Relaxed structures from a DFT study of the gas-phase abstraction Ir(EtCp)(cod) + H → Ir(cyclo[C(CH2CH2)CHCHCHCH])(cod) + H2; cod: 1,5-cyclooctadiene

They can include metastable forms and fragments. Learned potentials proposed many of the starting structures.

The reactants' complex (15 C, 22 H and 1 Ir atoms, doublet), relaxed in ωB97X-D3(BJ):
38
pbc="F F F"
Ir -0.25 0.046 -0.618
C -0.775 -2.933 1.723
H -0.38 -3.772 2.316
H -0.233 -2.016 2.003
H -1.831 -2.798 2.004
C -0.625 -3.205 0.227
H 0.431 -3.407 -0.013
H -1.179 -4.121 -0.046
C -1.099 -2.077 -0.65
C -2.159 -1.169 -0.391
H -2.778 -1.146 0.504
C -2.261 -0.254 -1.499
H -2.998 0.543 -1.596
C -1.288 -0.624 -2.482
H -1.149 -0.171 -3.461
C -0.538 -1.714 -1.926
H 0.288 -2.235 -2.411
C 1.576 -0.176 0.396
H 1.82 -1.236 0.544
C 1.796 0.335 -0.935
H 2.2 -0.379 -1.664
C 2.171 1.779 -1.232
H 2.113 1.911 -2.324
H 3.222 1.98 -0.95
C 1.208 2.764 -0.556
H 1.103 3.669 -1.173
H 1.607 3.11 0.411
C -0.17 2.131 -0.347
H -0.984 2.63 -0.885
C -0.536 1.479 0.884
H -1.593 1.554 1.17
C 0.404 1.313 2.068
H 0.55 2.274 2.596
H -0.093 0.639 2.785
C 1.744 0.693 1.645
H 2.5 1.472 1.458
H 2.149 0.08 2.465
H -3.961 3.029 -0.04
